Relaxed surfaces of BaCu2S2 (I41/amd)

Miller indices refer to the conventional cell with roughly a = 6.4 Å, c = 12.2 Å. A slab's termination, or an adsorbate's site, needn't be the most stable one. Unless it was free, the lattice is the bulk crystal's, which may come from another functional.

A (001) slab (6 Ba, 12 Cu and 12 S atoms), relaxed in r2SCAN with the first 17 atoms held:
30
Lattice="6.3959 0 0 0 6.3959 0 0 0 34.0243" pbc="T T F"
Cu 1.599 4.797 12.482
Cu 4.797 4.797 12.482
S 3.198 4.797 13.904
Ba 3.198 1.599 14.01
S 0 1.599 14.116
Cu 0 0 15.537
Cu 0 3.198 15.537
S 0 4.797 16.959
Ba 3.198 4.797 17.065
S 3.198 1.599 17.171
Cu 1.599 1.599 18.592
Cu 4.797 1.599 18.592
S 0 1.599 20.014
Ba 0 4.797 20.12
S 3.198 4.797 20.226
Cu 3.198 0 21.647
Cu 3.198 3.198 21.647
Ba 0 4.797 8.019
S 3.198 4.797 7.952
Cu 3.198 3.227 9.413
Cu 3.198 6.367 9.413
S 3.198 1.599 10.812
S 0 4.797 11.05
Ba 0 1.599 11.063
S 3.198 1.599 23.056
S 0 4.797 23.062
Ba 0 1.599 23.469
Cu 1.987 4.797 23.809
Cu 4.409 4.797 23.809
S 3.198 4.797 25.532

A (100) slab (16 Ba, 32 Cu and 32 S atoms), relaxed in r2SCAN:
80
Lattice="12.22 0 0 0 12.7919 0 0 0 28.5919" pbc="T T F"
Ba 10.443 1.479 9.5
S 1.329 1.594 9.544
S 7.32 1.789 9.545
S 10.516 4.82 9.541
S 4.492 5.006 9.512
Cu 6.11 6.396 9.495
S 7.728 7.786 9.512
S 1.704 7.971 9.541
S 4.9 11.003 9.545
S 10.891 11.198 9.544
Ba 1.777 11.313 9.5
Cu 6.11 0 9.568
Cu 6.135 3.582 9.57
Ba 1.386 4.646 9.628
Ba 10.834 8.146 9.628
Cu 6.085 9.21 9.57
Cu 8.487 5.68 9.746
Cu 3.733 7.112 9.746
Cu 2.742 1.613 11.152
Cu 9.478 11.179 11.152
Cu 9.805 4.683 11.626
Cu 2.415 8.109 11.626
Cu 0 0 12.499
S 10.703 1.547 12.647
S 4.364 1.626 12.567
Ba 7.533 1.599 12.645
Cu 11.923 3.325 12.622
Cu 0.297 9.467 12.622
S 1.517 11.245 12.647
Ba 4.687 11.193 12.645
S 7.856 11.166 12.567
S 1.348 4.731 12.729
S 7.847 4.795 12.667
Cu 0 6.396 12.669
S 4.373 7.997 12.667
S 10.872 8.061 12.729
Ba 4.582 4.816 12.756
Ba 7.638 7.976 12.756
Cu 9.286 4.775 14.247
Cu 2.934 8.017 14.247
Cu 3.176 1.621 14.345
Cu 9.044 11.171 14.345
Ba 10.692 1.58 15.836
Ba 1.528 11.212 15.836
Cu 6.11 0 15.923
S 1.737 1.601 15.925
S 7.458 1.665 15.863
Ba 1.423 4.797 15.947
S 4.593 4.849 15.945
S 7.627 7.943 15.945
Ba 10.797 7.994 15.947
S 4.762 11.127 15.863
S 10.483 11.191 15.925
Cu 5.813 3.071 15.97
S 10.474 4.77 16.024
S 1.746 8.022 16.024
Cu 6.407 9.721 15.97
Cu 6.11 6.396 16.093
Cu 3.695 1.713 16.966
Cu 8.525 11.079 16.966
Cu 8.852 4.783 17.44
Cu 3.368 8.009 17.44
Cu 2.377 0.716 18.846
Cu 9.843 12.075 18.846
Ba 7.496 1.75 18.964
Cu 0.025 2.814 19.022
S 1.21 4.607 19.047
S 7.439 4.802 19.048
Cu 0 6.396 19.024
S 4.781 7.99 19.048
S 11.01 8.185 19.047
Cu 12.195 9.978 19.022
Ba 4.724 11.042 18.964
Cu 0 0 19.097
S 10.602 1.39 19.08
S 4.406 1.576 19.051
Ba 4.333 4.917 19.092
Ba 7.887 7.875 19.092
S 7.814 11.216 19.051
S 1.618 11.402 19.08

A (101) slab (12 Ba, 24 Cu and 24 S atoms), relaxed in r2SCAN:
60
Lattice="7.6017 0 0 -2.2203 11.6048 0 0 0 32.8" pbc="T T F"
S 2.213 0.276 8.676
S 4.157 6.391 8.736
Ba 3.355 3.316 8.832
Ba 5.717 9.093 8.812
Cu 1.036 10.174 9.518
S 5.879 2.47 10.227
Cu 2.361 6.382 10.177
S 0.835 8.098 10.173
Cu 2.328 0.497 10.82
Cu 6.314 0.465 10.788
Cu 0.131 3.35 10.801
Cu 4.858 6.329 10.767
Cu 2.755 8.865 10.865
S 1.917 4.418 11.278
S 4.474 10.058 11.408
S 5.654 6.203 12.755
S 2.877 0.436 12.897
Ba 4.361 3.277 12.934
Ba -0.532 9.07 12.912
Cu 3.806 7.067 13.399
Cu 1.071 1.262 13.664
Ba 0.599 5.016 14.175
S 2.02 7.884 14.244
Ba 3.249 10.844 14.274
S 6.864 2.108 14.412
S 3.056 3.878 15.814
S -1.823 9.65 15.762
Cu 2.513 7.642 16.31
Cu 3.548 1.883 16.413
Cu 4.911 4.773 16.4
Cu -1.328 7.662 16.387
Cu 0 10.575 16.4
Cu -0.292 1.903 16.49
S -0.836 5.668 16.986
S 1.823 11.5 17.038
S 2.958 7.437 18.388
Ba 4.353 10.306 18.526
S 0.2 1.662 18.556
Ba 1.621 4.53 18.625
Cu 1.149 8.284 19.136
Cu 6.016 2.479 19.401
Ba 2.752 0.475 19.888
Ba 5.461 6.269 19.866
S -0.657 9.11 19.903
S 4.168 3.343 20.045
S 3.128 11.093 21.392
S 0.303 5.128 21.522
Cu 7.067 0.681 21.935
Cu 4.964 3.217 22.033
Cu 2.089 6.196 21.999
Cu -0.108 9.049 21.98
Cu 3.508 9.081 22.012
S 1.386 1.448 22.627
Cu -0.141 3.164 22.623
S 3.943 7.075 22.573
Cu -1.036 10.976 23.282
Ba 4.105 0.453 23.988
Ba -1.135 6.23 23.968
S 5.665 3.155 24.064
S 0.008 9.27 24.124

A (105) slab (20 Ba, 40 Cu and 40 S atoms), relaxed in r2SCAN with the first 38 atoms held:
100
Lattice="12.7919 0 0 -3.198 17.1175 0 0 0 27.215" pbc="T T F"
S -1.599 14.638 11.511
S 4.797 14.638 11.511
S 4.797 4.585 12.082
S 11.193 4.585 12.082
Ba 1.599 4.623 12.181
Ba 7.995 4.623 12.181
Cu 0 8.156 12.466
Cu 3.198 8.156 12.466
Cu 6.396 8.156 12.466
Cu 9.594 8.156 12.466
Cu 1.599 16.714 12.466
Cu 7.995 16.714 12.466
Ba -1.599 11.688 12.751
Ba 4.797 11.688 12.751
S 1.599 11.726 12.85
S 7.995 11.726 12.85
S 1.599 1.673 13.421
S 7.995 1.673 13.421
Cu 1.599 13.727 13.607
Cu 7.995 13.727 13.607
S -1.599 8.663 13.794
S 4.797 8.663 13.794
S 1.599 15.728 14.365
S 7.995 15.728 14.365
Ba -1.599 15.766 14.464
Ba 4.797 15.766 14.464
Cu 0 2.181 14.749
Cu 3.198 2.181 14.749
Cu 6.396 2.181 14.749
Cu 9.594 2.181 14.749
Cu 1.599 10.74 14.749
Cu 7.995 10.74 14.749
Ba 4.797 5.713 15.034
Ba 11.193 5.713 15.034
S 1.599 5.751 15.133
S 7.995 5.751 15.133
S -1.599 12.816 15.704
S 4.797 12.816 15.704
S 10.857 6.473 8.246
Ba 1.249 6.135 8.373
Ba 7.639 6.156 8.383
S 4.466 6.82 8.423
S 7.989 13.77 8.848
S 1.892 13.749 9.229
Cu 11.018 8.322 9.321
Cu 4.506 8.801 9.254
S 1.193 3.385 9.381
S 7.538 3.39 9.365
Ba 1.459 10.732 9.844
S 4.77 10.866 9.78
Ba 8.049 10.876 9.83
Cu 3.964 12.971 9.821
S -1.626 10.338 9.98
Cu 11.008 5.467 10.128
Cu 6.351 14.131 10.136
Cu 4.605 5.668 10.229
Cu 9.48 14.228 10.288
Ba 1.549 0.506 10.369
Ba 7.986 0.529 10.352
Cu 5.639 3.147 10.446
Cu 12.063 3.084 10.417
Cu 0.271 14.237 10.548
S 4.755 0.918 10.779
S 11.148 0.913 10.773
S 1.596 7.69 11.101
S 7.977 7.708 11.09
Cu 2.605 14.633 11.203
Cu 4.52 2.337 12.525
Cu 11.004 2.342 12.538
Cu 1.343 7.991 14.689
Cu 7.801 8.005 14.67
Cu 2.604 12.826 16.01
S 4.794 2.648 16.113
S 11.175 2.626 16.127
S 1.555 9.421 16.438
S 7.951 9.419 16.439
Cu 0.271 13.215 16.668
Cu 2.472 7.249 16.784
Cu 8.834 7.189 16.781
Ba -1.666 9.815 16.846
Ba 4.804 9.822 16.861
Cu 9.481 13.226 16.928
Cu 7.808 4.674 16.99
Cu 1.415 4.864 17.085
Cu 6.351 13.327 17.078
S 1.571 -0.001 17.234
Cu 3.962 14.486 17.396
S 4.77 16.589 17.436
Ba 8.048 16.58 17.385
Ba 1.457 16.72 17.37
S 4.387 6.956 17.833
Cu 1.426 2.015 17.894
S 10.739 6.942 17.851
Cu 7.704 1.537 17.963
S 1.893 13.705 17.986
S 7.989 13.684 18.367
S 7.663 3.518 18.794
Ba 4.452 4.202 18.841
Ba 10.837 4.181 18.833
S 1.269 3.864 18.97
